Relaxed point defects in AgMg2GaTe4 (I-42m)

Each is one defect in a periodic cell, named by the atoms that it adds and removes. Nearby atoms may have rearranged, and its site needn't be the most stable one. Unless it was free, the lattice is the bulk crystal's, which may come from another functional.

One interstitial Br atom (Ag6BrGa6Mg12Te24, charge -1), relaxed in r2SCAN+rVV10:
49
Lattice="3.2016 -9.6048 -6.1992 3.2016 9.6048 -6.1992 9.6048 -3.2016 6.1992" pbc="T T T"
Mg 6.374 -3.173 -9.334
Mg 9.737 -0.124 -9.219
Te 7.941 -4.782 -7.727
Te 4.886 -1.524 -7.684
Te 8.008 1.467 -7.694
Te 4.901 4.892 -7.674
Te 11.218 -1.621 -7.207
Ga 6.345 -6.228 -6.23
Ga 6.416 0.013 -6.187
Ga 6.402 6.423 -6.101
Ga 12.834 -0.004 -6.038
Ag 9.462 -3.335 -5.895
Te 7.815 -7.715 -4.768
Te 4.797 -4.776 -4.723
Te 4.86 1.542 -4.718
Te 7.938 4.764 -4.689
Te 4.764 7.98 -4.709
Te 11.345 -4.943 -4.603
Te 7.871 -1.467 -4.577
Te 14.483 -1.472 -4.629
Te 11.341 1.607 -4.606
Mg 12.915 -3.185 -3.156
Mg 9.56 -6.428 -3.107
Mg 6.401 -3.243 -3.072
Mg 3.158 0.037 -3.146
Mg 9.661 0.027 -3.085
Mg 6.372 3.191 -3.084
Mg 3.308 -6.362 -3.006
Mg 9.511 6.53 -3.047
Te 11.054 -8.178 -1.557
Te 4.626 -1.726 -1.637
Te 11.214 -1.703 -1.586
Te 8.115 -4.735 -1.489
Te 8.13 1.721 -1.516
Te 1.696 1.755 -1.535
Te 11.112 4.815 -1.519
Ag 6.311 0.094 -0.293
Ag 12.734 -6.467 -0.161
Ag 12.808 0.005 -0.06
Ag 6.45 -6.442 -0.004
Ga 9.756 -3.249 -0.038
Ga 9.65 3.24 -0.005
Te 8.279 -1.746 1.386
Te 11.215 -4.801 1.46
Te 11.152 1.671 1.468
Br 5.065 -1.345 1.82
Mg 9.606 -0.02 3.026
Mg 9.657 -6.323 3.174
Ag 9.614 -3.125 6.125

One interstitial Br atom (Ag6BrGa6Mg12Te24, charge +1), relaxed in r2SCAN+rVV10:
49
Lattice="3.2016 -9.6048 -6.1992 3.2016 9.6048 -6.1992 9.6048 -3.2016 6.1992" pbc="T T T"
Mg 6.335 -3.106 -9.297
Te 7.89 -4.805 -7.795
Te 4.92 4.732 -7.844
Te 4.7 -1.52 -7.706
Te 11.385 -1.789 -7.65
Br 6.972 1.725 -6.986
Ga 6.267 -6.175 -6.291
Ga 6.363 6.206 -6.263
Ag 15.878 -3.292 -6.154
Ag 9.477 -3.218 -6.182
Ga 12.777 -0.088 -6.181
Ag 3.223 3.32 -6.152
Ga 5.886 -0.182 -5.843
Te 7.963 -7.633 -4.77
Te 4.768 -4.682 -4.765
Te 7.965 4.714 -4.788
Te 4.868 7.805 -4.811
Te 11.272 -4.781 -4.689
Te 7.84 -1.471 -4.719
Te 11.176 1.401 -4.72
Te 14.347 -1.537 -4.639
Te 4.516 1.504 -4.416
Mg 6.908 -10.179 -3.513
Mg 3.45 -6.549 -3.157
Mg 12.776 3.048 -3.163
Mg 6.338 -3.122 -3.093
Mg 6.348 3.167 -3.131
Mg 9.66 6.176 -3.122
Mg 9.662 -6.218 -2.998
Mg 12.704 -3.068 -3.048
Mg 9.432 0.054 -3.014
Mg 2.917 -0.058 -2.833
Te 6.071 -7.772 -2.616
Te 10.991 -8.077 -1.476
Te 8.146 -4.476 -1.513
Te 11.164 4.56 -1.495
Te 4.641 -1.697 -1.426
Te 11.1 -1.502 -1.439
Te 7.907 1.69 -1.364
Te 1.497 1.748 -1.33
Ag 6.716 -6.338 -0.081
Ag 12.574 -6.324 -0.018
Ga 9.61 -3.02 0.07
Ag 6.309 -0.093 0.1
Ga 9.547 3.205 0.055
Te 10.996 -4.683 1.56
Te 8.011 -1.647 1.625
Te 11.082 1.705 1.557
Mg 9.545 0.066 3.167

One interstitial Br atom (Ag6BrGa6Mg12Te24, atomic moments summing to 0.7 μB), loosely relaxed in r2SCAN+rVV10:
49
Lattice="3.2016 -9.6048 -6.1992 3.2016 9.6048 -6.1992 9.6048 -3.2016 6.1992" pbc="T T T"
Mg 6.376 -3.123 -9.383
Mg 9.614 0.016 -9.264
Te 7.889 -4.797 -7.792
Te 4.859 -1.535 -7.707
Te 7.95 1.538 -7.674
Te 4.916 4.921 -7.668
Te 11.064 -1.72 -7.183
Ga 6.278 -6.218 -6.299
Ga 6.372 0.015 -6.216
Ag 3.222 3.229 -6.237
Ga 12.763 -0.035 -6.105
Ag 9.319 -3.448 -5.842
Te 7.77 -7.682 -4.837
Te 11.339 -4.927 -4.654
Te 4.792 -4.76 -4.732
Te 14.438 -1.473 -4.69
Te 4.849 1.534 -4.714
Te 7.948 4.826 -4.686
Te 4.847 8.002 -4.73
Te 7.849 -1.466 -4.609
Te 11.308 1.581 -4.64
Mg 9.552 -6.436 -3.169
Mg 12.909 -3.179 -3.177
Mg 3.255 -6.345 -3.063
Mg 6.393 -3.238 -3.051
Mg 3.218 -0.001 -3.085
Mg 9.636 0.012 -3.091
Mg 6.372 3.2 -3.111
Mg 9.588 6.402 -3.061
Te 11.008 -8.203 -1.597
Te 11.242 -1.674 -1.598
Te 1.662 1.733 -1.571
Te 8.148 -4.746 -1.521
Te 4.753 -1.661 -1.48
Te 8.08 1.69 -1.513
Te 11.147 4.752 -1.502
Ag 12.703 -6.498 -0.185
Ga 9.83 -3.288 -0.099
Ag 6.462 -6.392 -0.014
Ag 6.504 0.022 -0.003
Ga 9.629 3.199 -0.026
Ga 3.233 -3.168 0.064
Te 8.335 -1.844 1.38
Te 11.258 -4.804 1.472
Te 11.141 1.678 1.465
Br 5.367 -1.045 2.288
Mg 9.588 -0.022 3.004
Mg 9.665 -6.357 3.118
Ag 9.62 -3.139 6.129

One interstitial Br atom (Ag6BrGa6Mg12Te24, charge +2, atomic moments summing to 0.6 μB), relaxed in r2SCAN+rVV10:
49
Lattice="3.2016 -9.6048 -6.1992 3.2016 9.6048 -6.1992 9.6048 -3.2016 6.1992" pbc="T T T"
Mg 6.347 -3.102 -9.317
Te 7.905 -4.799 -7.817
Te 4.882 4.727 -7.821
Te 4.712 -1.529 -7.702
Te 11.367 -1.793 -7.631
Br 7.049 1.732 -6.999
Ga 6.27 -6.163 -6.33
Ga 6.344 6.227 -6.278
Ag 9.466 -3.232 -6.17
Ga 12.772 -0.1 -6.185
Ag 15.878 -3.276 -6.121
Ag 3.195 3.283 -6.145
Ga 5.899 -0.17 -5.86
Te 8.01 -7.604 -4.816
Te 4.752 -4.714 -4.768
Te 7.992 4.748 -4.795
Te 4.901 7.843 -4.787
Te 11.267 -4.786 -4.696
Te 7.842 -1.469 -4.736
Te 11.129 1.382 -4.736
Te 14.337 -1.525 -4.606
Te 4.522 1.501 -4.432
Mg 7.023 -10.175 -3.568
Mg 12.73 3.038 -3.159
Mg 3.422 -6.526 -3.111
Mg 6.29 -3.084 -3.142
Mg 6.362 3.157 -3.148
Mg 9.676 6.186 -3.074
Mg 9.683 -6.217 -2.986
Mg 12.7 -3.095 -3.047
Mg 9.406 0.033 -2.997
Mg 2.899 -0.055 -2.852
Te 6.19 -7.742 -2.632
Te 10.988 -8.08 -1.46
Te 8.105 -4.451 -1.539
Te 11.172 4.565 -1.461
Te 4.624 -1.683 -1.433
Te 11.058 -1.556 -1.424
Te 7.899 1.686 -1.36
Te 1.494 1.741 -1.324
Ag 6.705 -6.331 -0.11
Ag 12.586 -6.327 -0.025
Ga 9.575 -3.044 0.135
Ag 6.305 -0.107 0.102
Ga 9.543 3.194 0.058
Te 10.983 -4.72 1.564
Te 11.08 1.696 1.553
Te 7.996 -1.636 1.654
Mg 9.554 0.075 3.18
